Relaxed structures: amorphous Zr90Sr10 oxide

A learned potential made each cell by melting and quenching, and DFT then relaxed it at 0 K.

A cell of the glass, with its volume free (O65Sr3Zr31), relaxed in r2SCAN+rVV10:
99
Lattice="10.8662 0 0 0 10.8662 0 0 0 10.8662" pbc="T T T"
O 7.289 3.185 0.013
O 2.72 10.181 0.344
O 4.752 7.834 0.574
O 6.879 9.397 0.615
Zr 9.181 9.636 0.592
O 10.715 2.26 0.725
O 10.139 5.17 0.747
O 6.81 6.094 0.711
Zr 1.419 0.974 0.764
Zr 4.834 9.977 0.849
O 2.767 2.409 0.857
O 3.288 4.994 1.063
O 1.869 7.728 1.3
O 8.784 7.67 1.279
O 5.339 2.922 1.54
Zr 10.719 6.987 1.474
Zr 7.168 1.503 1.598
Zr 3.682 6.702 1.942
O 10.662 9.093 2.106
O 8.65 10.809 2.216
O 5.728 0.217 2.396
Zr 3.622 3.341 2.467
Zr 7.368 7.005 2.614
O 3.931 9.363 2.63
O 1.46 0.357 2.709
O 7.968 2.633 2.873
Sr 10.174 3.521 2.9
Zr 1.874 9.204 2.91
O 0.536 5.857 2.991
O 8.328 5.515 3.215
O 5.394 6.972 3.207
O 1.708 3.211 3.619
O 3.651 5.095 3.639
O 3.777 1.579 3.811
O 2.703 7.388 3.832
Zr 9.669 10.096 3.766
O 8.051 8.561 3.891
Zr 4.707 10.644 4.129
O 10.478 1.1 4.443
O 0.461 9.057 4.438
Zr 1.809 1.397 4.626
Zr 1.583 5.37 4.57
Sr 7.14 3.969 4.674
O 2.714 10.168 4.773
O 6.528 0.075 4.978
Zr 4.363 6.886 5.048
O 0.108 4.347 5.541
O 5.292 8.72 5.495
O 5.931 5.884 5.811
Zr 7.364 8.999 5.773
O 9.131 10.014 5.783
O 1.003 6.939 5.915
O 8.133 2.042 6.051
O 5.347 2.976 6.065
O 3.186 5.457 6.166
Zr 1.481 9.033 6.159
O 2.584 2.41 6.335
O 1.04 0.249 6.5
Zr 9.751 0.985 6.467
Zr 6.29 1.322 6.625
O 3.219 7.97 6.724
O 4.338 0.288 6.821
O 8.222 4.671 6.847
O 8.179 7.56 6.98
Zr 3.892 3.79 7.242
Zr 10.07 4.269 7.333
O 6.656 10.1 7.453
O 10.691 2.36 7.617
Zr 6.756 5.804 7.613
Zr 1.901 6.392 7.71
Zr 4.603 9.271 7.673
Zr 2.447 1.057 7.907
O 0.455 8.64 7.967
O 10.725 5.976 8.248
O 9.005 0.447 8.32
O 2.187 4.515 8.293
O 5.693 7.434 8.356
O 2.689 9.931 8.419
Zr 9.579 7.703 8.484
O 6.509 1.763 8.613
O 5.48 4.468 8.606
O 3.822 2.372 8.798
O 8.036 6.265 9.314
O 9.52 3.695 9.404
O 2.455 7.246 9.427
Zr 7.071 10.803 9.399
O 1.296 1.539 9.51
O 8.262 8.933 9.55
Zr 10.034 1.689 9.628
O 5.269 9.602 9.577
Zr 1.575 8.905 9.976
Zr 5.373 2.803 10.152
Zr 6.483 7.699 10.27
O 10.629 7.886 10.395
Sr 1.435 4.162 10.519
O 0.009 10.507 10.586
O 8.405 0.745 10.765
O 5.651 0.894 10.789
Zr 8.362 4.836 10.766

A cell of the glass, with its volume free (O66Sr4Zr31), relaxed in r2SCAN+rVV10:
101
Lattice="10.9775 0 0 0 10.9775 0 0 0 10.9775" pbc="T T T"
O 1.59 7.027 0.007
Zr 3.867 3.121 0.216
O 0.13 0.603 0.62
O 3.385 5.084 0.691
O 2.178 9.428 0.745
Zr 8.232 3.508 0.795
O 7.628 1.651 0.98
O 6.083 4.107 1.15
Zr 3.303 7.817 1.17
O 4.741 1.572 1.251
Zr 1.382 5.229 1.3
O 1.985 3.072 1.358
O 10.623 9.004 1.398
O 10.318 3.278 1.665
O 6.361 10.39 1.778
Sr 8.854 10.821 1.8
O 5.947 6.688 1.885
Zr 1.084 10.517 2.041
O 10.548 6.038 2.37
O 8.394 8.412 2.431
O 2.611 0.737 2.527
O 2.325 6.731 2.537
O 4.325 9.004 2.494
O 8.24 4.512 2.607
Zr 4.524 0.095 2.724
Zr 6.459 8.533 2.688
Zr 6.302 4.984 3.134
O 0.07 0.947 3.238
Zr 10.209 7.84 3.198
Zr 1.717 2.422 3.406
O 1.316 4.492 3.38
Zr 10.067 4.272 3.576
O 0.737 9.28 3.617
O 4.408 5.347 4.076
O 5.419 0.837 4.276
O 8.401 0.215 4.392
O 6.112 3.335 4.361
Zr 2.431 6.052 4.497
O 6.512 8.841 4.64
O 3.181 2.495 4.702
O 8.81 2.881 4.768
O 7.158 5.837 4.75
O 3.266 10.396 4.833
O 0.715 7.13 4.902
Zr 10.181 1.116 5.037
O 0.341 2.82 4.952
O 9.3 8.293 4.984
Zr 7.077 1.683 5.159
O 9.783 5.44 5.225
O 3.241 7.703 5.203
Zr 1.785 9.091 5.346
Zr 4.456 3.874 5.544
O 0.579 10.904 5.927
Zr 7.872 9.608 5.981
Sr 5.429 7.144 6.082
Zr 4.313 0.391 6.212
Zr 8.085 4.737 6.227
O 2.824 4.895 6.244
O 6.528 0.176 6.416
Zr 10.372 7.128 6.542
O 4.913 2.313 6.811
O 9.23 0.55 6.936
O 5.879 4.749 6.946
O 7.501 2.796 6.985
O 0.9 8.585 7.114
Sr 1.277 3.132 7.188
O 2.689 1.06 7.372
O 9.411 8.924 7.36
O 9.702 3.792 7.649
O 8.665 6.215 7.56
O 6.873 8.67 7.556
O 0.372 5.869 7.888
O 4.383 10.239 7.865
Zr 10.953 10.393 7.872
O 4.246 7.54 8.043
Zr 9.001 2.059 8.375
Zr 5.876 3.126 8.374
O 10.972 1.433 8.745
Sr 2.719 6.056 8.928
Zr 8.368 8.513 9.127
Zr 5.282 8.741 9.121
Zr 3.114 0.346 9.189
Zr 9.91 5.242 9.232
O 1.518 10.013 9.264
O 7.245 1.998 9.426
O 4.778 1.808 9.628
O 4.883 4.449 9.643
O 9.908 9.831 9.652
O 9.905 7.242 9.892
O 6.85 7.395 9.908
O 7.18 10.063 9.927
O 2.345 2.231 9.989
O 9.557 3.097 10.152
O 7.863 4.991 10.331
O 0.611 4.609 10.401
O 4.511 10.265 10.41
O 4.463 7.359 10.608
Zr 0.422 8.679 10.568
Zr 6.178 0.618 10.796
Zr 0.422 2.409 10.846
Zr 5.947 5.833 10.858

A cell of the glass, with its volume free (O65Sr3Zr31), relaxed in r2SCAN+rVV10:
99
Lattice="10.8084 0 0 0 10.8084 0 0 0 10.8084" pbc="T T T"
O 1.82 5.747 0.206
Zr 7.51 0.713 0.283
O 5.534 7.211 0.442
O 7.991 7.18 0.435
O 6.054 10.127 0.377
O 0.186 0.999 0.517
O 2.835 0.631 0.678
Zr 1.521 9.866 0.7
O 3.856 3.196 0.889
O 2.814 8.41 1.019
O 8.886 2.272 1.104
Zr 1.976 2.375 1.103
Zr 9.279 8.612 1.296
O 6.295 2.028 1.364
O 5.891 4.688 1.489
O 8.423 10.433 2.013
Sr 4.667 0.164 2.078
O 3.594 6.169 2.144
Zr 6.568 6.653 2.068
O 10.442 6.965 2.054
Zr 1.411 5.959 2.178
Zr 7.541 3.318 2.446
O 2.007 4.01 2.433
O 8.197 5.235 2.384
O 0.223 9.693 2.39
Zr 9.897 0.961 2.615
Zr 4.28 4.241 2.668
O 5.499 8.529 2.675
O 0.977 1.753 2.948
O 8.114 7.776 2.999
O 3.651 2.395 3.462
Zr 3.959 7.798 3.572
O 8.669 2.174 3.653
Zr 9.386 6.253 3.73
O 1.821 7.25 3.739
O 2.8 9.635 3.708
O 5.988 3.486 3.831
O 0.327 5.141 3.94
O 5.517 6.171 3.954
O 5.154 0.39 4.399
Zr 1.832 2.943 4.401
Zr 0.694 9.145 4.384
Sr 7.28 9.598 4.359
O 9.892 10.638 4.481
O 2.91 4.679 4.838
O 8.289 4.984 4.981
O 10.026 7.847 5.021
Zr 5.039 2.302 5.201
O 4.715 8.704 5.31
Zr 3.482 10.488 5.415
Zr 1.461 5.971 5.573
O 0.185 2.744 5.672
Zr 6.474 5.641 5.748
O 3.08 1.786 5.836
O 1.307 10.495 5.804
O 7.249 7.625 6.072
O 1.961 7.839 6.093
Zr 10.212 0.857 6.266
O 5.425 3.999 6.417
O 10.465 5.785 6.452
Zr 9.365 3.966 6.557
O 5.773 1.171 6.672
O 8.525 2.117 6.697
O 4.982 6.418 7.02
Zr 9.146 7.336 7.146
Zr 5.347 8.414 7.242
O 3.583 9.805 7.344
O 8.868 10.395 7.276
O 2.033 4.849 7.467
O 8.042 5.322 7.486
Zr 4.035 4.712 7.812
O 10.677 8.706 7.776
Zr 7.238 0.859 7.889
Zr 1.936 8.645 7.969
O 0.19 0.99 8.134
O 6.458 9.769 8.232
O 10.203 3.765 8.375
Sr 2.617 1.291 8.457
O 4.259 2.967 8.734
O 7.713 7.475 8.691
O 10.123 6.48 8.892
O 2.22 6.973 8.935
O 4.61 8.122 9.145
Zr 10.125 10.191 9.115
Zr 0.831 5.233 9.274
O 1.581 10.051 9.408
O 8.803 1.164 9.468
O 6.3 1.547 9.59
O 4.529 5.246 9.696
Zr 8.415 5.689 9.733
O 7.321 4.077 10.02
Zr 10.071 2.652 10.144
O 1.32 3.112 10.123
Zr 6.557 8.568 10.058
O 8.426 9.66 10.34
Zr 5.471 3.332 10.388
Zr 3.625 6.905 10.597
O 10.01 4.649 10.717
O 10.722 8.848 10.718

A cell of the glass, with its volume free (O66Sr4Zr31), relaxed in r2SCAN+rVV10:
101
Lattice="10.9967 0 0 0 10.9967 0 0 0 10.9967" pbc="T T T"
Sr 1.446 2.481 0.075
O 7.484 10.388 0.146
O 5.045 4.215 0.227
Zr 1.07 8.499 0.337
O 3.652 1.466 0.437
Sr 6.891 6.001 0.429
O 1.147 5.013 0.474
O 9.372 1.345 0.781
O 6.501 1.828 0.832
O 8.803 4.264 0.834
Zr 3.334 5.588 0.773
O 10.189 9.728 1.069
Zr 10.395 5.547 1.308
O 4.908 10.092 1.383
Zr 4.801 2.686 1.709
O 4.95 6.586 1.715
Zr 3.037 10.949 1.673
O 1.217 0.955 1.996
O 3.05 3.828 1.958
O 8.698 6.599 2.008
O 0.109 7.437 1.967
O 2.116 9.139 2.007
Zr 6.758 10.545 1.974
Zr 10.366 0.479 2.542
O 2.403 6.353 2.475
O 6.958 8.592 2.714
Zr 9.268 8.418 2.782
O 10.987 4.434 2.923
O 4.04 1.115 3.098
O 8.613 10.471 3.068
O 5.743 3.677 3.159
Sr 8.123 4.416 3.368
Zr 5.385 7.502 3.388
O 9.228 2.216 3.494
Zr 1.996 4.628 3.498
Zr 1.543 7.985 3.573
O 10.994 9.573 3.553
O 6.573 0.765 3.678
O 3.608 8.251 4.115
O 6.273 6.064 4.399
O 9.746 7.653 4.558
O 1.709 2.967 4.664
O 10.512 0.71 4.761
O 3.569 5.075 4.829
Zr 8.225 0.951 4.908
Zr 10.665 2.866 4.948
O 1.211 6.203 4.881
Zr 4.987 0.776 4.953
Zr 5.444 4.289 5.071
O 9.61 4.555 5.252
O 7.074 2.967 5.374
O 1.533 8.86 5.478
O 5.399 9.734 5.517
O 4.423 2.542 5.679
Zr 10.609 9.756 5.686
O 8.561 10.108 5.814
O 3.173 0.276 5.892
Zr 10.286 6.265 6.014
Zr 3.474 9.178 6.036
Zr 2.556 5.824 6.534
O 6.628 0.744 6.575
O 9.071 2.104 6.564
Zr 2.598 2.216 6.627
O 0.608 2.664 6.776
O 4.01 7.313 6.796
O 7.14 7.64 6.859
O 10.448 8.137 7.051
O 6.006 4.496 7.16
O 0.662 5.352 7.227
Zr 6.956 9.561 7.15
O 0.124 10.971 7.298
O 3.22 4.084 7.427
Zr 7.091 2.604 7.453
O 9.12 5.982 7.719
O 2.781 9.308 8.027
Zr 7.13 6.067 8.077
Zr 10.392 1.921 8.175
O 2.317 6.602 8.434
O 2.386 1.38 8.475
O 5.407 9.251 8.513
O 5.393 2.24 8.618
O 8.504 9.645 8.683
Zr 9.574 7.818 8.829
Zr 1.473 10.61 8.821
Zr 3.919 7.775 8.907
O 8.429 1.613 9.109
Zr 4.731 4.079 9.082
O 5.221 6.175 9.219
O 10.908 3.538 9.315
O 7.237 4.058 9.332
Zr 1.019 5.258 9.329
O 7.832 7.136 9.636
O 10.957 9.213 9.674
O 10.989 0.824 9.791
Sr 5.23 0.219 9.996
O 2.884 4.435 9.958
O 10.753 6.709 10.245
Zr 9.35 10.646 10.392
O 2.209 10.19 10.72
O 2.802 7.398 10.757
Zr 8.058 2.681 10.861

A cell of the glass, with its volume free (O65Sr3Zr31), relaxed in r2SCAN+rVV10:
99
Lattice="10.8596 0 0 0 10.8596 0 0 0 10.8596" pbc="T T T"
O 1.978 3.762 0.139
O 10.784 9.033 0.06
Zr 10.247 1.308 0.344
O 10.09 3.276 0.323
O 8.277 5.758 0.263
O 4.433 7.206 0.312
Zr 2.689 1.641 0.434
Zr 3.901 4.971 0.392
Zr 9.933 7.24 0.374
O 6.411 0.279 0.771
O 5.905 5.233 1.009
O 8.924 10.676 0.969
Zr 4.906 9.457 1.088
O 0.964 6.428 1.166
O 1.019 0.355 1.343
O 4.177 2.874 1.343
O 6.594 8.304 1.531
O 3.679 0.184 1.588
O 7.152 2.634 1.607
Zr 0.354 4.535 1.615
O 9.406 7.871 2.267
Zr 7.236 4.573 2.364
O 9.319 4.804 2.385
O 3.278 5.275 2.43
O 3.686 8.527 2.522
Zr 10.305 9.858 2.456
Zr 7.584 0.834 2.579
O 9.802 1.473 2.614
O 1.145 8.745 2.619
O 1.321 3.382 2.827
Zr 2.168 7.048 2.775
O 6.053 10.265 3.043
Zr 2.48 10.302 3.061
Zr 3.532 3.25 3.346
O 7.224 6.379 3.333
O 2.453 1.482 3.454
Zr 7.395 8.492 3.488
O 8.617 10.123 3.548
O 5.522 4.1 3.619
O 0.462 5.921 3.579
O 0.554 10.617 4.047
Zr 0.484 1.84 4.081
Zr 9.292 6.102 4.118
O 7.004 1.456 4.433
Sr 4.909 6.439 4.608
O 8.106 4.204 4.706
O 4.525 1.937 4.844
O 2.466 6.93 4.808
O 3.517 10.122 4.773
Zr 5.418 10.659 4.935
O 8.691 7.785 4.952
O 6.107 8.654 5.075
O 0.031 3.489 5.226
O 2.85 3.955 5.173
Zr 6.181 3.207 5.379
Zr 1.266 5.267 5.433
O 1.356 1.391 6
O 10.066 5.706 5.967
O 5.992 5.206 6.301
Zr 9.222 3.858 6.437
Sr 2.034 9.152 6.413
Zr 3.217 2.213 6.543
O 9.566 1.604 6.625
O 6.062 0.239 6.805
O 7.42 2.914 7.055
Sr 7.457 7.62 7.122
O 4.918 3.082 7.176
O 1.575 5.7 7.312
O 3.309 0.421 7.502
Zr 7.915 0.868 7.581
O 4.452 8.765 7.665
Zr 0.406 1.508 7.807
O 2.019 2.946 8.043
O 8.203 5.187 8.008
O 0.542 10.355 7.977
O 8.053 9.805 8.118
Zr 6.108 4.441 8.216
O 10.368 3.527 8.311
Zr 4.835 10.611 8.548
O 1.885 8.117 8.712
Zr 1.392 4.687 8.96
O 5.804 6.423 8.968
O 6.558 0.873 9.211
Zr 3.817 7.661 9.226
O 9.214 0.951 9.434
O 3.009 5.764 9.577
O 7.288 3.359 9.748
Zr 9.015 4.404 9.693
Zr 1.33 9.723 9.695
O 4.84 3.827 9.832
O 1.1 1.162 9.898
O 10.649 5.697 9.933
O 4.134 1.232 10.022
O 5.865 9.123 9.983
O 8.314 8.098 10.205
O 3.379 9.564 10.202
Zr 7.77 10.099 10.153
Zr 5.899 2.238 10.764
Zr 6.589 6.976 10.819

A cell of the glass, with its volume free (O66Sr4Zr31), relaxed in r2SCAN+rVV10:
101
Lattice="11.0824 0 0 0 11.0824 0 0 0 11.0824" pbc="T T T"
O 7.02 2.961 0.02
O 10.049 3.301 0.063
Zr 1.207 7.422 0.115
O 1.829 2.859 0.174
O 8.709 0.518 0.337
O 5.116 0.868 0.283
O 3.082 7.213 0.559
O 2.35 11.058 0.569
Zr 0.534 4.252 0.712
Zr 5.056 7.604 0.789
O 7.261 8.187 0.803
Zr 8.522 2.362 1.167
O 11.012 6.222 1.254
O 0.876 8.816 1.495
Sr 5.425 4.13 1.648
O 7.877 4.479 1.789
O 0.19 0.882 1.985
O 9.36 9.138 1.995
Zr 5.206 0.472 2.265
O 5.18 6.44 2.411
Zr 1.71 10.612 2.38
O 5.892 9.507 2.544
O 7.126 1.334 2.552
O 1.158 3.871 2.641
O 9.61 3.004 2.821
O 4.415 2.177 2.947
Zr 10.653 7.713 2.867
Zr 7.624 8.494 2.903
O 3.634 10.224 2.963
O 8.754 6.757 3.057
O 1.388 6.904 3.528
Zr 0.226 2.074 3.563
Zr 8.55 4.633 3.666
O 2.057 1.138 3.767
O 0.685 9.539 3.955
O 6.486 4.63 4.128
Zr 1.511 5.018 4.265
O 3.511 4.514 4.376
O 10.527 5.071 4.435
O 8.35 9.866 4.404
O 9.879 0.872 4.498
Zr 7.809 0.956 4.464
Zr 5.057 6.038 4.467
O 6.319 7.763 4.479
Zr 4.846 9.297 4.53
O 5.62 0.175 4.583
Zr 3.446 2.397 4.706
O 3.678 7.532 4.679
O 10.338 7.85 5.041
O 8.179 2.921 5.055
Zr 1.786 8.202 5.163
O 1.264 3.118 5.263
Zr 10.305 10.118 5.374
O 3.084 9.724 5.67
O 5.376 2.523 5.823
O 8.33 5.45 5.931
Zr 6.76 3.938 6.221
O 1.455 6.372 6.182
Zr 10.218 5.979 6.307
O 0.434 0.58 6.379
O 7.47 0.594 6.401
O 3.363 1.201 6.365
O 5.462 5.529 6.434
Sr 7.758 7.96 6.399
O 5.763 9.465 6.571
Zr 5.342 0.532 6.728
O 0.82 9.151 6.789
Zr 0.011 2.543 7.115
O 9.301 9.819 7.109
Zr 2.14 10.832 7.187
O -0.001 4.571 7.438
O 9.785 7.233 7.807
O 3.271 4.662 8.025
O 9.48 1.867 8.081
O 4.134 10.441 8.14
Zr 8.334 0.226 8.24
Zr 2.045 6.22 8.175
O 6.423 3.872 8.307
O 6.52 7.112 8.322
O 3.839 7.198 8.367
O 6.374 0.967 8.524
O 1.295 2.233 8.498
Zr 5.482 8.799 8.583
Zr 10.665 8.848 8.565
Zr 5.2 5.568 8.659
O 1.708 10.561 9.124
O 1.27 7.809 9.195
O 3.818 1.708 9.252
O 7.331 9.647 9.309
Zr 2.676 3.366 9.542
O 9.856 10.466 9.482
Zr 5.74 2.421 9.759
O 1.457 5.27 10.095
O 4.515 4.026 10.234
Zr 3.601 10.933 10.154
Sr 0.228 1.003 10.543
O 9.98 8.109 10.459
O 4.697 9.203 10.459
O 5.751 6.235 10.652
Sr 8.311 6.054 11.032
Zr 8.656 9.575 11.054
